Relaxed crystal structures

Sc6Be16Si7 (Fm-3m), relaxed in r2SCAN:
{"group": "Fm-3m", "cell": {"a": 11.167}, "sites": [["Sc", "24e", 0.2941, 0, 0], ["Be", "32f", 0.1205, 0.1205, 0.1205], ["Be", "32f", 0.3229, 0.3229, 0.3229], ["Si", "4a", 0, 0, 0], ["Si", "24d", 0, 0.25, 0.25]]}

Sc6Be16Si7 (P-6), relaxed in r2SCAN:
{"group": "P-6", "cell": {"a": 3.808, "c": 29.367}, "sites": [["Sc", "2g", 0, 0, 0.0622], ["Sc", "2g", 0, 0, 0.1865], ["Sc", "2g", 0, 0, 0.3109], ["Si", "1c", "1/3", "2/3", 0], ["Be", "1e", "2/3", "1/3", 0], ["Be", "2h", "1/3", "2/3", 0.1248], ["Si", "2i", "2/3", "1/3", 0.1246], ["Si", "2h", "1/3", "2/3", 0.2487], ["Be", "2i", "2/3", "1/3", 0.2501], ["Be", "2h", "1/3", "2/3", 0.3742], ["Si", "2i", "2/3", "1/3", 0.3698], ["Be", "6l", 0.3349, -0.002, 0.4381], ["Be", "1b", 0, 0, 0.5], ["Be", "1d", "1/3", "2/3", 0.5], ["Be", "1f", "2/3", "1/3", 0.5]]}
